Relaxed structures: Si0.8125Ge0.15625Sn0.03125/Si on Si(110)

Each layer is strained to the substrate's lattice, and an alloy is one quasirandom cell.

Bulk Si0.8125Ge0.15625Sn0.03125, strained in its (110) plane (5 Ge, 26 Si and 1 Sn atoms), relaxed in r2SCAN+rVV10:
32
Lattice="7.682 0 0 0 10.864 0 0 0 7.8179" pbc="T T T"
Si 3.863 0.025 0.981
Si 7.657 0.031 0.984
Si 1.939 4.087 0.984
Si 5.746 4.09 0.981
Si 0 5.429 0.981
Si 3.844 5.412 1.006
Ge 1.918 9.504 0.981
Si 5.76 9.528 1.005
Si 7.678 1.461 2.809
Si 3.848 1.358 2.926
Si 1.939 2.727 2.887
Si 5.746 2.755 2.913
Si 3.849 6.753 2.911
Si 7.67 6.778 2.928
Si 1.935 8.087 2.913
Si 5.742 8.133 2.909
Si 3.86 0.022 4.882
Sn 7.667 0.046 4.881
Ge 1.916 4.055 4.88
Si 5.766 4.064 4.883
Si 3.864 5.424 4.859
Si 7.659 5.448 4.883
Ge 2.029 9.402 4.883
Si 5.655 9.429 4.857
Si 3.853 1.353 6.846
Si 0.01 6.759 6.844
Si 1.943 2.731 6.885
Si 5.742 2.761 6.86
Ge 3.826 6.727 6.861
Si 1.913 8.105 6.858
Ge 5.766 8.157 6.861
Si 7.674 1.457 6.964

A superlattice of the two layers (10 Ge, 116 Si and 2 Sn atoms), relaxed in r2SCAN:
128
Lattice="7.682 0 0 0 10.864 0 0 0 30.9998" pbc="T T T"
Si 7.654 0.017 0.937
Si 3.843 5.44 0.938
Si 3.867 0.019 0.995
Si 1.932 4.092 0.959
Si 5.75 4.089 0.964
Si 7.679 5.435 0.994
Ge 1.921 9.502 0.991
Si 5.758 9.502 0.987
Si 7.674 1.47 2.756
Si 3.852 1.36 2.928
Si 1.943 2.732 2.866
Si 5.741 2.766 2.903
Si 3.851 6.734 2.89
Si 7.669 6.775 2.939
Si 1.939 8.076 2.913
Si 5.738 8.125 2.904
Sn 7.666 0.053 4.841
Si 3.864 5.415 4.845
Si 5.654 9.43 4.843
Si 3.86 0.025 4.88
Ge 1.914 4.048 4.869
Si 5.768 4.06 4.88
Si 7.659 5.443 4.885
Ge 2.029 9.403 4.875
Si 3.853 1.351 6.842
Ge 3.826 6.727 6.846
Si 0.011 6.758 6.839
Ge 5.768 8.157 6.849
Si 7.674 1.449 6.945
Si 1.942 2.725 6.876
Si 5.743 2.756 6.854
Si 1.913 8.107 6.852
Si 3.864 0.023 8.791
Si 7.657 0.029 8.794
Si 1.938 4.084 8.791
Si 5.748 4.088 8.791
Si 0 5.427 8.79
Si 3.844 5.41 8.813
Ge 1.919 9.502 8.796
Si 5.76 9.525 8.813
Si 7.677 1.455 10.628
Si 3.85 1.357 10.732
Si 1.939 2.723 10.695
Si 5.747 2.754 10.723
Si 3.85 6.751 10.722
Si 7.671 6.776 10.734
Si 1.935 8.085 10.73
Si 5.743 8.131 10.716
Si 3.861 0.021 12.683
Sn 7.666 0.045 12.713
Ge 1.915 4.053 12.686
Si 5.768 4.063 12.693
Si 3.863 5.422 12.671
Si 7.661 5.448 12.685
Ge 2.031 9.399 12.704
Si 5.653 9.424 12.664
Si 3.851 1.349 14.643
Si 0.014 6.761 14.64
Si 1.946 2.732 14.692
Si 5.74 2.759 14.67
Ge 3.822 6.712 14.685
Si 1.917 8.114 14.692
Ge 5.763 8.147 14.666
Si 7.677 1.46 14.806
Si 0.002 0.015 16.643
Si 3.838 0.007 16.582
Si 1.928 4.07 16.621
Si 5.756 4.077 16.613
Si 0.003 5.426 16.583
Si 1.917 9.509 16.588
Si 5.763 9.532 16.614
Si 3.841 5.405 16.665
Si 3.838 1.357 18.514
Si 1.916 2.71 18.536
Si 5.766 2.706 18.524
Si 0.002 6.792 18.505
Si 3.84 6.809 18.537
Si 1.916 8.159 18.518
Si 5.766 8.156 18.522
Si 0.003 1.351 18.564
Si 3.841 -0.001 20.439
Si 1.922 4.08 20.446
Si 5.76 4.077 20.439
Si -0.001 5.436 20.434
Si 3.842 5.439 20.449
Si 1.92 9.506 20.446
Si 5.762 9.505 20.45
Si 0 10.86 20.471
Si 0 1.364 22.375
Si 3.841 1.36 22.361
Si 1.921 2.721 22.367
Si 5.761 2.721 22.363
Si 3.841 6.79 22.372
Si 7.681 6.79 22.362
Si 1.921 8.146 22.364
Si 5.76 8.148 22.369
Si 0 0.002 24.286
Si 3.841 0.002 24.286
Si 1.921 4.076 24.288
Si 5.76 4.076 24.286
Si -0.001 5.433 24.287
Si 3.841 5.433 24.289
Si 1.92 9.508 24.282
Si 5.761 9.508 24.289
Si 0 1.363 26.198
Si 3.84 1.359 26.211
Si 1.921 2.719 26.208
Si 5.76 2.717 26.206
Si 0 6.791 26.211
Si 3.84 6.791 26.207
Si 1.921 8.15 26.201
Si 5.76 8.149 26.21
Si 0 0.002 28.107
Si 3.841 0.003 28.136
Si 1.921 4.075 28.131
Si 5.76 4.075 28.127
Si 3.842 5.433 28.126
Si 7.68 5.432 28.135
Si 1.918 9.51 28.118
Si 5.763 9.511 28.129
Si 7.678 1.356 30.019
Si 5.764 2.718 30.049
Si 3.844 6.805 30.034
Si 1.916 8.14 30.025
Si 3.843 1.362 30.061
Si 1.917 2.715 30.052
Si 7.678 6.788 30.061
Si 5.765 8.158 30.053
